Relaxed structures: R-3m KYS2(10-11) on P63/mmc MoTe2(0001)

4 cells of KYS2(10-11) on 11 of MoTe2(0001), with [2-31-1] along [5-4-10]; the film is strained by +2.5% and −1.5% in the plane and −0.1% along its normal. The learned potential PET-MAD placed the film on the substrate, for up to three pairs of terminations. DFT then relaxed up to 6 Å on each side of the interface, with the rest of the substrate held and the rest of the film rigid, and the same atoms of each slab alone.

The interface (24 K, 44 Mo, 48 S, 88 Te and 24 Y atoms), relaxed in r2SCAN+rVV10:
228
Lattice="-1.7729 9.2123 0 -12.4104 -3.0708 0 0 0 61.44" pbc="T T F"
Te -10.642 -2.047 6.646
Te -12.415 1.024 6.646
Te -8.87 1.024 6.646
Te -5.324 1.024 6.646
Te -1.778 1.024 6.646
Te -10.642 4.094 6.646
Te -7.097 4.094 6.646
Te -3.551 4.094 6.646
Te -8.87 7.165 6.646
Te -5.324 7.165 6.646
Te -1.778 7.165 6.646
Mo -12.417 -1.023 8.435
Mo -8.872 -1.023 8.435
Mo -5.326 -1.023 8.435
Mo -10.644 2.048 8.435
Mo -7.099 2.048 8.435
Mo -3.553 2.048 8.435
Mo -12.417 5.119 8.435
Mo -8.872 5.119 8.435
Mo -5.326 5.119 8.435
Mo -1.78 5.119 8.435
Mo -3.553 8.19 8.435
Te -10.643 -2.047 10.229
Te -12.416 1.024 10.229
Te -8.87 1.023 10.229
Te -5.325 1.024 10.229
Te -1.779 1.024 10.229
Te -10.643 4.094 10.229
Te -7.098 4.094 10.229
Te -3.552 4.094 10.229
Te -8.87 7.165 10.229
Te -5.325 7.165 10.229
Te -1.779 7.165 10.229
Te -12.41 -1.024 13.707
Te -8.865 -1.024 13.707
Te -5.319 -1.024 13.707
Te -10.637 2.047 13.707
Te -7.092 2.047 13.707
Te -3.546 2.047 13.707
Te -12.41 5.118 13.707
Te -8.865 5.118 13.707
Te -5.319 5.118 13.707
Te -1.773 5.118 13.707
Te -3.546 8.189 13.707
Mo -10.637 -2.047 15.502
Mo -12.41 1.024 15.502
Mo -8.865 1.024 15.502
Mo -5.319 1.024 15.502
Mo -1.773 1.024 15.502
Mo -10.637 4.094 15.502
Mo -7.092 4.094 15.502
Mo -3.546 4.094 15.502
Mo -8.865 7.165 15.502
Mo -5.319 7.165 15.502
Mo -1.773 7.165 15.502
Te -12.41 -1.024 17.298
Te -8.865 -1.024 17.298
Te -5.319 -1.024 17.298
Te -10.637 2.047 17.298
Te -7.092 2.047 17.298
Te -3.546 2.047 17.298
Te -12.41 5.118 17.298
Te -8.865 5.118 17.298
Te -5.319 5.118 17.298
Te -1.773 5.118 17.298
Te -3.546 8.189 17.298
Te -10.637 -2.047 20.827
Te -12.41 1.024 20.827
Te -8.865 1.024 20.827
Te -5.319 1.024 20.827
Te -1.773 1.024 20.827
Te -10.637 4.094 20.827
Te -7.092 4.094 20.827
Te -3.546 4.094 20.827
Te -8.865 7.165 20.827
Te -5.319 7.165 20.827
Te -1.773 7.165 20.827
Mo -12.41 -1.024 22.622
Mo -8.865 -1.024 22.622
Mo -5.319 -1.024 22.622
Mo -10.637 2.047 22.622
Mo -7.092 2.047 22.622
Mo -3.546 2.047 22.622
Mo -12.41 5.118 22.622
Mo -8.865 5.118 22.622
Mo -5.319 5.118 22.622
Mo -1.773 5.118 22.622
Mo -3.546 8.189 22.622
Te -10.637 -2.047 24.417
Te -12.41 1.024 24.417
Te -8.865 1.024 24.417
Te -5.319 1.024 24.417
Te -1.773 1.024 24.417
Te -10.637 4.094 24.417
Te -7.092 4.094 24.417
Te -3.546 4.094 24.417
Te -8.865 7.165 24.417
Te -5.319 7.165 24.417
Te -1.773 7.165 24.417
Te -12.4 -1.01 27.884
Te -8.857 -1.012 27.887
Te -5.308 -1.014 27.894
Te -10.623 2.056 27.893
Te -7.081 2.063 27.887
Te -3.526 2.071 27.9
Te -12.409 5.146 27.901
Te -8.848 5.128 27.889
Te -5.321 5.133 27.896
Te -1.765 5.148 27.883
Te -3.543 8.199 27.897
Mo -10.633 -2.007 29.694
Mo -12.419 1.03 29.674
Mo -8.837 1.024 29.685
Mo -5.316 1.04 29.675
Mo -1.742 1.034 29.688
Mo -10.624 4.117 29.672
Mo -7.086 4.099 29.699
Mo -3.535 4.141 29.681
Mo -8.864 7.174 29.68
Mo -5.315 7.17 29.695
Mo -1.774 7.181 29.692
Te -10.627 2.043 31.429
Te -3.528 2.092 31.432
Te -12.405 -0.994 31.501
Te -8.847 -1.011 31.494
Te -5.324 -1.014 31.467
Te -7.073 2.048 31.493
Te -12.406 5.148 31.464
Te -8.858 5.135 31.484
Te -5.314 5.126 31.497
Te -1.758 5.141 31.491
Te -3.544 8.201 31.489
K -3.841 0.451 34.341
K -10.862 3.703 34.322
S -0.801 0.55 34.908
S -10.553 0.643 34.916
S -7.88 3.642 34.931
S -5.205 6.748 34.926
Y -10.878 -1.783 35.958
Y -8.182 1.209 35.979
Y -5.536 4.335 35.966
Y -2.841 7.334 35.985
S -8.207 -1.441 36.717
S -5.482 1.626 36.71
S -12.566 4.718 36.713
S -2.873 4.692 36.741
K -12.169 1.713 37.428
K -6.858 7.833 37.43
K -2.314 1.766 37.469
K -9.398 4.849 37.488
S -11.603 -1.216 38.431
S -8.929 1.857 38.427
S -6.279 4.917 38.433
S -3.607 7.997 38.424
Y -8.973 -0.782 39.276
Y -6.303 2.281 39.286
Y -13.396 5.355 39.286
Y -3.651 5.357 39.281
S -6.402 -0.306 40.181
S -13.493 2.765 40.181
S -3.742 2.765 40.181
S -10.834 5.835 40.181
K -3.238 -0.191 40.991
K -10.329 2.879 40.991
K -0.578 2.879 40.991
K -7.67 5.95 40.991
S -9.828 -0.078 41.8
S -7.169 2.993 41.8
S -4.509 6.064 41.8
S -1.85 9.135 41.8
Y -7.235 0.405 42.711
Y -4.576 3.476 42.711
Y -11.667 6.546 42.711
Y -1.916 6.547 42.711
S -4.641 0.885 43.621
S -11.733 3.956 43.621
S -1.982 3.956 43.621
S -9.074 7.027 43.621
K -11.229 1 44.431
K -1.478 1 44.431
K -8.569 4.071 44.431
K -5.91 7.141 44.431
S -10.727 -1.957 45.24
S -8.068 1.113 45.24
S -5.409 4.184 45.24
S -2.749 7.255 45.24
Y -8.134 -1.475 46.151
Y -5.475 1.596 46.151
Y -12.566 4.667 46.151
Y -2.815 4.667 46.151
S -5.54 -0.995 47.062
S -12.632 2.076 47.062
S -2.881 2.076 47.062
S -9.973 5.147 47.062
K -12.128 -0.88 47.872
K -9.468 2.191 47.872
K -6.809 5.262 47.872
K -4.15 8.332 47.872
S -8.967 -0.766 48.681
S -6.308 2.305 48.681
S -13.399 5.375 48.681
S -3.648 5.375 48.681
Y -6.412 -0.281 49.595
Y -13.504 2.79 49.595
Y -3.733 2.782 49.588
Y -10.825 5.853 49.588
S -3.782 0.134 50.415
S -10.873 3.205 50.415
S -1.099 3.217 50.422
S -8.191 6.288 50.422
K -10.374 0.223 51.415
K -0.541 0.27 51.43
K -7.633 3.341 51.43
K -5.055 6.364 51.415
S -4.492 3.427 52.126
S -11.584 6.498 52.126
S -7.235 0.359 52.193
S -1.916 6.5 52.193
Y -4.518 0.778 52.865
Y -11.61 3.848 52.865
Y -1.81 3.771 52.906
Y -8.901 6.842 52.906
S -2.154 1.35 53.931
S -9.246 4.421 53.931
S -11.891 1.437 53.957
S -6.573 7.579 53.957
K -8.958 1.531 54.819
K -3.64 7.673 54.819

The strained slab of R-3m KYS2(10-11) alone (24 K, 48 S and 24 Y atoms), relaxed in r2SCAN+rVV10:
96
Lattice="-1.7729 9.2123 0 -12.4104 -3.0708 0 0 0 34.56" pbc="T T F"
K -3.748 0.466 6.896
K -10.84 3.533 6.888
S -10.542 0.643 7.778
S -0.809 0.562 7.758
S -7.902 3.634 7.758
S -5.223 6.785 7.778
Y -10.888 -1.776 8.82
Y -5.57 4.366 8.82
Y -8.185 1.223 8.855
Y -2.866 7.364 8.855
S -5.465 1.641 9.517
S -12.557 4.712 9.518
S -8.211 -1.428 9.588
S -2.892 4.713 9.588
K -12.166 1.725 10.28
K -2.328 1.774 10.302
K -9.422 4.845 10.3
K -6.848 7.865 10.279
S -11.605 -1.216 11.293
S -8.92 1.867 11.3
S -6.286 4.925 11.293
S -3.601 8.008 11.3
Y -8.969 -0.78 12.133
Y -6.292 2.282 12.131
Y -13.383 5.353 12.131
Y -3.651 5.361 12.133
S -6.396 -0.304 13.034
S -13.488 2.767 13.034
S -3.737 2.767 13.034
S -10.828 5.838 13.034
K -3.232 -0.189 13.844
K -10.324 2.882 13.844
K -0.573 2.882 13.844
K -7.665 5.953 13.844
S -9.822 -0.075 14.653
S -7.163 2.996 14.653
S -4.504 6.066 14.653
S -1.844 9.137 14.653
Y -7.229 0.407 15.564
Y -4.57 3.478 15.564
Y -11.662 6.549 15.564
Y -1.911 6.549 15.564
S -4.636 0.887 16.475
S -11.727 3.958 16.475
S -1.976 3.958 16.475
S -9.068 7.029 16.475
K -11.223 1.002 17.285
K -1.472 1.002 17.285
K -8.564 4.073 17.285
K -5.904 7.144 17.285
S -10.722 -1.955 18.093
S -8.062 1.116 18.093
S -5.403 4.187 18.093
S -2.744 7.258 18.093
Y -8.129 -1.472 19.005
Y -5.469 1.599 19.005
Y -12.561 4.669 19.005
Y -2.81 4.669 19.005
S -5.535 -0.992 19.915
S -12.626 2.079 19.915
S -2.875 2.079 19.915
S -9.967 5.149 19.915
K -12.122 -0.877 20.725
K -9.463 2.193 20.725
K -6.803 5.264 20.725
K -4.144 8.335 20.725
S -8.961 -0.764 21.534
S -6.302 2.307 21.534
S -13.394 5.378 21.534
S -3.643 5.378 21.534
Y -6.407 -0.278 22.448
Y -13.498 2.793 22.448
Y -3.727 2.784 22.441
Y -10.819 5.855 22.441
S -3.776 0.137 23.268
S -10.868 3.208 23.268
S -1.093 3.22 23.276
S -8.185 6.29 23.276
K -10.368 0.225 24.269
K -0.536 0.273 24.283
K -7.627 3.344 24.283
K -5.05 6.367 24.269
S -7.23 0.361 25.046
S -4.487 3.43 24.979
S -11.578 6.5 24.979
S -1.911 6.503 25.046
Y -4.513 0.78 25.718
Y -11.604 3.851 25.718
Y -1.804 3.774 25.759
Y -8.896 6.845 25.759
S -11.886 1.439 26.811
S -2.149 1.352 26.784
S -9.24 4.423 26.784
S -6.567 7.581 26.811
K -8.953 1.534 27.672
K -3.634 7.675 27.672
